Relaxed point defects in LuWO4Cl (P4/nmm)

Each is one defect in a periodic cell, named by the atoms that it adds and removes. Nearby atoms may have rearranged, and its site needn't be the most stable one. Unless it was free, the lattice is the bulk crystal's, which may come from another functional.

F in place of one O atom (Cl8FLu8O31W8, charge -1), relaxed in r2SCAN:
56
Lattice="0 0 -10.569 7.2098 7.2098 -5.2845 7.2098 -7.2098 -5.2845" pbc="T T T"
Cl 12.482 -1.871 -19.68
O 12.507 0.292 -16.941
O 10.48 -2.24 -16.742
W 12.541 1.732 -15.895
W 8.992 -1.851 -15.795
O 6.813 1.832 -14.86
O 6.886 -5.29 -14.811
O 11.12 1.71 -14.823
Lu 9.058 -5.01 -14.701
O 9.007 4 -14.657
O 8.813 -0.502 -14.569
Lu 8.957 1.675 -14.553
F 9.881 -3.012 -14.25
Cl 8.947 -5.286 -12.1
Cl 9.023 1.802 -11.993
Lu 5.377 -1.853 -11.837
Lu 5.359 5.323 -11.837
O 7.576 5.39 -11.743
O 5.311 -4.023 -11.634
O 7.558 -1.851 -11.618
O 10.472 -1.785 -11.588
O 5.515 0.302 -11.634
O 12.65 0.365 -11.552
O 5.592 3.174 -11.631
O 3.251 -1.756 -11.422
W 9.007 -1.802 -10.582
W 5.487 1.742 -10.589
W 1.797 -1.729 -10.378
O 3.976 1.775 -9.663
O 6.801 -5.462 -9.608
O 8.999 -0.34 -9.565
O 9.012 3.961 -9.643
O 9.002 -3.236 -9.526
O 1.788 -0.205 -9.456
O 6.865 1.738 -9.458
O 11.198 1.827 -9.495
Lu 8.97 -5.408 -9.376
Lu 9.031 1.819 -9.262
Cl 5.517 -1.865 -9.115
Cl 5.738 5.524 -9.125
Cl 9.035 1.93 -6.701
Lu 5.511 -1.799 -6.55
Lu 5.432 5.421 -6.578
O 3.283 -1.835 -6.439
O 7.646 -1.585 -6.378
O 5.396 3.253 -6.401
O 5.42 -3.96 -6.329
O 5.351 0.368 -6.341
O 7.557 5.428 -6.141
W 1.819 -1.819 -5.431
W 5.431 -5.379 -5.257
W 5.372 1.829 -5.333
O 1.827 -0.345 -4.43
O 3.927 1.855 -4.297
Cl 5.188 -1.81 -3.83
Cl 1.731 1.617 -1.53
